Relaxed point defects in La3SbO3 (C2/m)

Each is one defect in a periodic cell, named by the atoms that it adds and removes. Nearby atoms may have rearranged, and its site needn't be the most stable one. Unless it was free, the lattice is the bulk crystal's, which may come from another functional.

La in place of one Sb atom (La31O30Sb9, charge -2, atomic moments summing to 0.9 μB), relaxed in r2SCAN:
70
Lattice="-5.9263 0 10.8684 -6.9465 10.3068 0.0073 -6.9465 -10.3068 0.0073" pbc="T T T"
O -2.186 -2.1 0.036
O -2.184 2.097 0.037
O -4.711 -4.259 0.276
O -4.687 0.002 0.292
O -4.71 4.26 0.274
La -8.963 -2.032 0.865
La -8.965 2.033 0.86
O -6.652 -2.105 1.006
O -6.655 2.111 1.02
La -9.349 -6.133 1.159
La -2.468 0 1.167
La -9.351 6.133 1.161
La -13.106 -2.055 2.17
La -13.106 2.057 2.169
O -7.282 -6.097 2.303
La -6.054 -4.056 2.279
O -14.298 0.001 2.337
La -6.139 0.001 2.296
La -6.045 4.065 2.28
O -7.283 6.1 2.305
Sb -10.434 -3.702 3.347
La -9.94 -0.01 3.337
Sb -10.429 3.696 3.346
Sb -3.625 -2.135 3.554
Sb -3.624 2.133 3.554
O -6.71 -4.08 4.536
O -13.703 -2.072 4.464
O -13.702 2.072 4.464
O -6.71 4.077 4.535
O -6.8 0.003 4.67
La -7.872 -6.161 4.82
La -14.853 0.001 4.822
La -7.872 6.161 4.819
La -7.922 -2.083 5.231
La -7.922 2.085 5.233
La -11.854 -6.195 6.148
La -11.898 -2.086 6.119
La -11.898 2.086 6.118
La -11.854 6.196 6.148
La -4.962 0.001 6.2
O -13.059 -4.145 6.393
O -13.049 0.001 6.355
O -13.057 4.144 6.393
O -6.05 -2.103 6.611
O -6.049 2.104 6.612
Sb -9.325 -4.106 7.528
Sb -16.236 -2.051 7.501
Sb -16.234 2.05 7.499
Sb -9.326 4.106 7.53
Sb -9.327 0.001 7.634
La -13.819 -0.001 8.549
O -12.519 -6.088 8.645
La -13.835 -4.13 8.603
O -12.6 -2.077 8.62
O -5.596 -0.001 8.635
O -12.603 2.075 8.626
La -13.835 4.13 8.602
O -12.519 6.087 8.645
La -6.683 -2.085 8.92
La -6.681 2.084 8.921
La -10.534 -6.227 9.837
La -10.534 6.229 9.837
La -17.542 0 9.937
La -10.731 -2.086 10.053
La -10.73 2.086 10.052
O -11.618 -8.211 10.619
O -15.047 0 10.579
O -11.621 8.213 10.619
O -14.998 -4.208 10.705
O -15.001 4.209 10.703

La in place of one Sb atom (La31O30Sb9, charge -4), loosely relaxed in r2SCAN:
70
Lattice="-5.9263 0 10.8684 -6.9465 10.3068 0.0073 -6.9465 -10.3068 0.0073" pbc="T T T"
O -11.624 -1.996 0.17
O -4.784 -0.003 0.223
O -11.625 1.998 0.165
O -4.593 -4.198 0.275
O -4.59 4.202 0.281
La -9.179 -2.06 0.936
La -9.18 2.059 0.943
La -9.207 -6.17 1.042
La -9.207 6.167 1.04
O -6.751 -2.177 1.103
La -2.498 -0.002 1.128
O -6.74 2.18 1.074
O -14.24 -0.003 2.149
La -6.038 -4.172 2.19
La -13.089 -2.112 2.158
La -6.214 0.003 2.212
La -13.096 2.105 2.155
La -6.042 4.17 2.189
O -7.414 -6.118 2.587
O -7.415 6.123 2.587
Sb -10.466 -3.716 3.477
Sb -3.639 -2.112 3.46
Sb -3.644 2.108 3.458
Sb -10.471 3.717 3.476
La -9.812 0.04 3.868
O -6.714 -4.044 4.503
O -13.719 -2.057 4.476
O -6.765 -0.006 4.539
O -13.722 2.054 4.474
O -6.712 4.05 4.504
La -14.835 0 4.805
La -7.924 -6.155 4.852
La -7.927 6.154 4.852
La -7.883 -2.107 5.136
La -7.884 2.11 5.147
La -11.845 -6.197 6.097
La -4.916 -0.001 6.079
La -11.847 6.199 6.098
La -12 -2.123 6.161
La -11.997 2.124 6.163
O -13.099 -4.165 6.424
O -13.098 -0.001 6.408
O -13.099 4.167 6.425
O -6.053 -2.018 6.527
O -6.046 2.018 6.526
Sb -9.414 -0.002 7.313
Sb -16.216 2.058 7.449
Sb -9.33 -4.091 7.544
Sb -16.216 -2.06 7.453
Sb -9.334 4.091 7.545
O -12.439 -6.197 8.363
O -12.438 6.195 8.364
O -12.642 -2.111 8.634
La -13.822 0.001 8.604
O -12.639 2.108 8.627
La -13.825 -4.24 8.683
La -13.822 4.235 8.686
La -6.846 -2.127 8.792
La -6.851 2.125 8.791
O -5.732 0 8.885
La -17.458 0.001 9.842
La -10.621 -6.223 9.874
La -10.621 6.22 9.876
La -10.753 -2.117 10.075
La -10.759 2.117 10.083
O -15.145 -4.12 10.712
O -8.326 -1.967 10.716
O -15.067 0 10.653
O -8.325 1.962 10.716
O -15.145 4.113 10.713

La in place of one Sb atom (La31O30Sb9, charge +3, atomic moments summing to 1.2 μB), loosely relaxed in r2SCAN:
70
Lattice="-5.9263 0 10.8684 -6.9465 10.3068 0.0073 -6.9465 -10.3068 0.0073" pbc="T T T"
O -4.659 0 0.224
O -4.693 -4.248 0.27
O -4.694 4.249 0.271
La -8.888 -2.076 0.764
La -8.885 2.075 0.761
La -9.342 -6.155 1.119
La -9.342 6.154 1.118
O -6.668 -2.101 1.196
La -2.428 0 1.157
O -6.665 2.101 1.192
La -13.17 -2.09 2.151
La -13.17 2.09 2.151
O -7.294 -6.126 2.296
La -5.982 -4.13 2.281
O -14.253 0.001 2.337
La -6.017 0 2.283
La -5.983 4.129 2.281
O -7.295 6.127 2.297
Sb -10.394 -3.497 3.3
Sb -10.392 3.495 3.298
Sb -3.6 -2.141 3.544
Sb -3.599 2.141 3.544
La -9.896 -0.001 3.781
O -6.669 -4.132 4.514
O -13.694 -2.069 4.452
O -6.98 -0.001 4.501
O -13.693 2.066 4.452
O -6.669 4.13 4.514
La -7.893 -6.185 4.815
La -14.898 0 4.823
La -7.894 6.183 4.815
La -7.822 -2.215 5.214
La -7.822 2.214 5.216
La -11.811 -6.172 6.16
La -12.003 -2.128 6.174
La -4.959 0 6.165
La -12.002 2.125 6.175
La -11.813 6.171 6.16
O -13.087 -0.001 6.349
O -13.084 -4.165 6.393
O -13.083 4.162 6.392
O -6.032 -2.104 6.575
O -6.032 2.104 6.575
Sb -9.504 -0.001 7.125
Sb -9.323 -4.056 7.545
Sb -16.249 -2.066 7.487
Sb -16.247 2.062 7.486
Sb -9.322 4.056 7.548
La -13.86 -0.002 8.546
O -12.514 -6.104 8.626
La -13.868 -4.174 8.589
O -5.618 -0.001 8.565
La -13.869 4.173 8.588
O -12.514 6.102 8.626
O -12.659 -2.081 8.704
O -12.661 2.079 8.704
La -6.648 -2.103 8.905
La -6.648 2.102 8.905
La -10.545 -6.228 9.825
La -10.545 6.228 9.826
La -17.578 0 9.86
La -10.727 -2.106 10.039
La -10.729 2.106 10.041
O -11.612 -8.24 10.616
O -15.135 -0.001 10.633
O -11.612 8.24 10.617
O -15.019 -4.187 10.7
O -15.019 4.186 10.699
O -8.129 -2.067 10.851
O -8.128 2.066 10.852

La in place of one Sb atom (La31O30Sb9, charge +1, atomic moments summing to 1.2 μB), relaxed in r2SCAN:
70
Lattice="-5.9263 0 10.8684 -6.9465 10.3068 0.0073 -6.9465 -10.3068 0.0073" pbc="T T T"
O -4.663 0 0.227
O -4.679 -4.242 0.262
O -4.679 4.244 0.264
La -8.907 -2.065 0.811
La -8.907 2.064 0.811
La -9.324 -6.153 1.114
La -9.323 6.152 1.113
O -6.662 -2.113 1.165
La -2.441 -0.001 1.165
O -6.661 2.114 1.162
La -13.112 -2.07 2.185
La -13.112 2.07 2.185
O -7.267 -6.133 2.294
La -5.978 -4.119 2.278
O -14.261 0.001 2.328
La -6.052 0.001 2.29
La -5.978 4.12 2.279
O -7.267 6.134 2.295
Sb -10.387 -3.612 3.322
Sb -10.387 3.609 3.321
Sb -3.587 -2.151 3.535
La -9.979 0 3.477
Sb -3.589 2.15 3.535
O -6.68 -4.098 4.512
O -13.708 -2.082 4.467
O -13.708 2.08 4.467
O -6.681 4.096 4.512
O -6.851 -0.001 4.576
La -7.893 -6.162 4.816
La -14.875 0 4.823
La -7.893 6.161 4.816
La -7.875 -2.153 5.221
La -7.876 2.152 5.221
La -11.974 -2.096 6.148
La -11.974 2.095 6.147
La -11.832 -6.184 6.154
La -4.964 0 6.167
La -11.831 6.183 6.154
O -13.073 -4.154 6.387
O -13.107 0 6.385
O -13.073 4.152 6.387
O -6.049 -2.104 6.584
O -6.05 2.103 6.584
Sb -9.488 -0.001 7.259
Sb -9.33 -4.095 7.534
Sb -16.262 -2.053 7.504
Sb -16.263 2.05 7.503
Sb -9.332 4.091 7.535
O -12.519 -6.097 8.632
La -13.864 -4.156 8.584
La -13.869 -0.002 8.559
O -5.631 -0.001 8.587
La -13.864 4.153 8.583
O -12.519 6.095 8.633
O -12.646 -2.074 8.68
O -12.647 2.07 8.679
La -6.662 -2.104 8.895
La -6.663 2.102 8.896
La -10.539 -6.224 9.828
La -10.539 6.223 9.829
La -17.586 0 9.892
La -10.713 -2.097 10.019
La -10.717 2.097 10.022
O -11.617 -8.226 10.629
O -15.179 -0.001 10.635
O -11.617 8.227 10.63
O -14.999 -4.193 10.7
O -14.999 4.191 10.699
O -8.15 -2.061 10.832
O -8.149 2.059 10.833

La in place of one Sb atom (La31O30Sb9, charge +5, atomic moments summing to 0.3 μB), loosely relaxed in r2SCAN:
70
Lattice="-5.9263 0 10.8684 -6.9465 10.3068 0.0073 -6.9465 -10.3068 0.0073" pbc="T T T"
O -11.7 -2.038 0.131
O -4.671 -0.008 0.111
O -11.713 2.045 0.115
O -4.795 -4.142 0.153
O -4.785 4.143 0.155
La -9.299 -2.062 0.998
La -9.268 2.06 0.96
La -9.382 -6.158 1.112
La -2.357 -0.015 1.133
La -9.388 6.169 1.125
La -13.126 -2.182 2.121
La -13.177 2.166 2.067
O -7.329 -6.117 2.234
La -6.068 -4.086 2.228
O -7.257 -2.032 2.201
O -14.122 -0.02 2.246
La -5.982 -0.005 2.232
O -7.235 2.027 2.175
La -6.047 4.097 2.234
O -7.328 6.11 2.222
Sb -10.529 -3.785 3.507
Sb -3.562 -2.144 3.473
Sb -3.536 2.125 3.462
Sb -10.54 3.641 3.523
La -11.216 0.196 4.341
O -13.57 -2.049 4.419
O -6.72 -0.003 4.434
O -13.447 1.935 4.392
O -6.677 -4.15 4.464
O -6.67 4.146 4.466
La -7.891 -6.151 4.816
La -7.786 -2.109 4.811
La -14.846 -0.021 4.818
La -7.755 2.112 4.81
La -7.896 6.155 4.825
La -11.83 -6.227 6.077
La -4.903 0 6.054
La -11.842 6.252 6.082
O -12.84 -0.018 6.218
La -11.977 -2.335 6.255
O -6.08 -2.056 6.415
O -6.059 2.061 6.418
La -11.997 2.362 6.369
O -13.135 -4.254 6.471
O -13.145 4.273 6.476
Sb -9.45 0.027 6.973
Sb -16.14 -2.077 7.417
Sb -16.118 2.089 7.412
Sb -9.271 -4.082 7.463
Sb -9.284 4.096 7.493
La -6.84 -2.048 8.628
La -13.758 -0.013 8.595
O -5.629 0.003 8.629
La -6.837 2.062 8.624
O -12.569 -6.246 8.7
La -13.815 -4.206 8.712
O -12.563 -2.108 8.689
O -12.576 2.123 8.738
La -13.832 4.239 8.73
O -12.57 6.262 8.704
La -10.508 -6.202 9.749
La -17.444 -0.003 9.734
La -10.502 -2.095 9.82
La -10.495 2.091 9.849
La -10.505 6.208 9.76
O -14.985 -0.01 10.672
O -15.05 -4.12 10.781
O -8.084 -2.069 10.762
O -8.06 2.046 10.774
O -15.066 4.136 10.78

La in place of one Sb atom (La31O30Sb9, charge -1, atomic moments summing to 0.5 μB), relaxed in r2SCAN:
70
Lattice="-5.9263 0 10.8684 -6.9465 10.3068 0.0073 -6.9465 -10.3068 0.0073" pbc="T T T"
O -4.693 -4.245 0.283
O -4.67 0.005 0.252
O -4.69 4.252 0.282
La -8.961 2.027 0.84
La -8.965 -2.023 0.881
O -6.661 -2.106 1.041
La -9.328 -6.143 1.141
O -6.668 2.117 1.066
La -9.331 6.146 1.141
La -2.456 0.002 1.179
La -13.071 -2.046 2.194
La -13.065 2.046 2.2
O -7.268 -6.115 2.294
La -6.033 -4.077 2.276
O -14.277 0.002 2.338
La -6.128 -0.001 2.28
La -6.021 4.093 2.281
O -7.271 6.123 2.296
Sb -10.419 -3.702 3.375
Sb -10.39 3.674 3.353
Sb -3.621 -2.141 3.539
La -9.867 -0.03 3.541
Sb -3.623 2.135 3.54
O -6.683 -4.099 4.531
O -13.717 -2.083 4.47
O -13.727 2.088 4.472
O -6.688 4.095 4.531
O -6.837 0.006 4.621
La -7.888 -6.158 4.818
La -14.86 0 4.821
La -7.885 6.161 4.818
La -7.879 -2.133 5.233
La -7.887 2.136 5.24
La -11.949 -2.098 6.132
La -11.951 2.088 6.123
La -11.834 -6.176 6.157
La -4.962 0.003 6.188
La -11.831 6.177 6.156
O -13.078 -4.153 6.405
O -13.087 -0.002 6.367
O -13.072 4.151 6.399
O -6.034 -2.106 6.607
O -6.038 2.108 6.61
Sb -9.435 -0.004 7.371
Sb -9.323 -4.107 7.549
Sb -16.254 -2.056 7.498
Sb -16.254 2.052 7.508
Sb -9.324 4.104 7.555
La -13.853 -4.133 8.611
O -12.602 -2.079 8.62
La -13.834 -0.007 8.552
O -5.62 0 8.628
O -12.612 2.072 8.632
La -13.851 4.136 8.603
O -12.518 6.085 8.65
O -12.523 -6.083 8.652
La -6.663 -2.1 8.915
La -6.66 2.1 8.918
La -10.536 -6.214 9.845
La -10.531 6.223 9.844
La -17.554 -0.001 9.934
La -10.73 -2.089 10.046
La -10.73 2.096 10.045
O -11.612 -8.209 10.631
O -15.056 -0.002 10.578
O -11.617 8.212 10.63
O -15.01 -4.19 10.721
O -15.014 4.204 10.708
O -8.153 -2.065 10.852
O -8.154 2.068 10.851

La in place of one Sb atom (La31O30Sb9, charge -3, atomic moments summing to 0.4 μB), relaxed in r2SCAN:
70
Lattice="-5.9263 0 10.8684 -6.9465 10.3068 0.0073 -6.9465 -10.3068 0.0073" pbc="T T T"
O -2.202 -2.1 0.026
O -2.196 2.104 0.027
O -4.714 -4.256 0.281
O -4.654 0.005 0.29
O -4.709 4.262 0.277
O -6.641 -2.084 0.917
La -8.971 -2.011 0.899
La -8.961 2.025 0.871
O -6.639 2.104 0.93
La -9.354 -6.122 1.17
La -2.455 0.003 1.166
La -9.358 6.134 1.171
La -13.088 -2.06 2.184
La -13.081 2.056 2.181
O -7.283 -6.091 2.305
La -6.095 -4.019 2.272
O -14.281 0.003 2.343
La -6.163 -0.002 2.28
La -6.077 4.035 2.28
O -7.293 6.088 2.311
La -9.888 -0.11 3.288
Sb -10.459 -3.729 3.367
Sb -10.439 3.706 3.357
Sb -3.638 -2.139 3.547
Sb -3.631 2.129 3.548
O -6.7 -4.1 4.546
O -13.724 -2.077 4.471
O -13.704 2.075 4.469
O -6.708 4.09 4.551
O -6.8 0.006 4.672
La -7.869 -6.158 4.826
La -14.844 0 4.819
La -7.873 6.156 4.829
La -7.914 -2.096 5.22
La -7.918 2.097 5.226
La -11.853 -6.178 6.149
La -11.899 -2.073 6.104
La -11.905 2.068 6.118
La -4.967 0.004 6.198
La -11.851 6.185 6.151
O -13.065 -4.14 6.409
O -13.068 0.002 6.371
O -13.057 4.133 6.406
O -6.036 -2.107 6.617
O -6.045 2.11 6.615
Sb -9.318 -4.124 7.543
Sb -16.243 -2.052 7.5
Sb -16.24 2.056 7.5
Sb -9.328 4.126 7.546
Sb -9.326 0.003 7.612
La -13.823 -4.105 8.622
O -12.57 -2.07 8.582
La -13.816 -0.012 8.568
O -5.6 0.005 8.637
O -12.589 2.065 8.597
La -13.824 4.117 8.618
O -12.518 -6.074 8.65
O -12.516 6.079 8.651
La -6.677 -2.086 8.918
La -6.677 2.093 8.921
La -10.531 -6.215 9.844
La -10.527 6.228 9.85
La -17.544 0.002 9.959
La -10.721 -2.077 10.053
La -10.721 2.086 10.056
O -15.099 0.026 10.549
O -11.624 -8.196 10.629
O -11.631 8.205 10.627
O -14.993 -4.208 10.717
O -15.008 4.21 10.711

La in place of one Sb atom (La31O30Sb9, charge -5, atomic moments summing to 0.5 μB), relaxed in r2SCAN:
70
Lattice="-5.9263 0 10.8684 -6.9465 10.3068 0.0073 -6.9465 -10.3068 0.0073" pbc="T T T"
O -11.643 -2.023 0.152
O -4.784 -0.001 0.216
O -11.642 2.022 0.155
O -4.567 -4.19 0.302
O -4.561 4.188 0.309
La -9.189 -6.177 1.048
O -6.74 -2.174 1.04
La -9.19 -2.061 0.95
La -9.19 2.06 0.951
O -6.738 2.173 1.028
La -9.185 6.181 1.039
La -2.495 0 1.128
La -6.047 -4.145 2.189
La -13.05 -2.087 2.171
O -14.239 0.005 2.159
La -6.24 0 2.197
La -13.05 2.097 2.17
La -6.052 4.144 2.185
O -7.388 -6.117 2.585
O -7.386 6.12 2.578
Sb -10.449 -3.778 3.479
Sb -3.635 -2.112 3.468
Sb -3.64 2.108 3.471
Sb -10.447 3.778 3.477
La -9.918 -0.008 3.736
O -6.698 -4.054 4.515
O -13.725 -2.056 4.482
O -6.792 0 4.541
O -13.718 2.056 4.481
O -6.701 4.055 4.512
La -7.917 -6.148 4.847
La -14.833 0.001 4.802
La -7.92 6.148 4.841
La -7.886 -2.113 5.148
La -7.889 2.114 5.15
La -4.912 0.004 6.046
La -11.84 -6.195 6.101
La -11.992 -2.119 6.15
La -11.839 6.198 6.108
La -11.989 2.119 6.154
O -13.096 -4.162 6.428
O -13.103 0 6.408
O -13.093 4.163 6.432
O -6.033 -2.001 6.539
O -6.034 2.005 6.538
Sb -9.444 -0.002 7.323
Sb -16.222 -2.05 7.463
Sb -16.22 2.051 7.461
Sb -9.327 -4.103 7.562
Sb -9.329 4.101 7.567
O -12.452 -6.193 8.369
O -12.458 6.196 8.376
O -12.635 -2.104 8.609
La -13.82 -0.001 8.607
O -12.636 2.101 8.607
La -13.821 -4.222 8.691
La -13.819 4.22 8.695
La -6.849 -2.11 8.793
La -6.846 2.115 8.796
O -5.743 0.001 8.932
La -10.633 -6.203 9.888
La -17.458 0 9.867
La -10.634 6.201 9.894
La -10.763 -2.118 10.081
La -10.764 2.118 10.084
O -15.061 -0.001 10.647
O -15.162 -4.131 10.704
O -8.348 -1.96 10.702
O -8.341 1.961 10.707
O -15.167 4.128 10.705
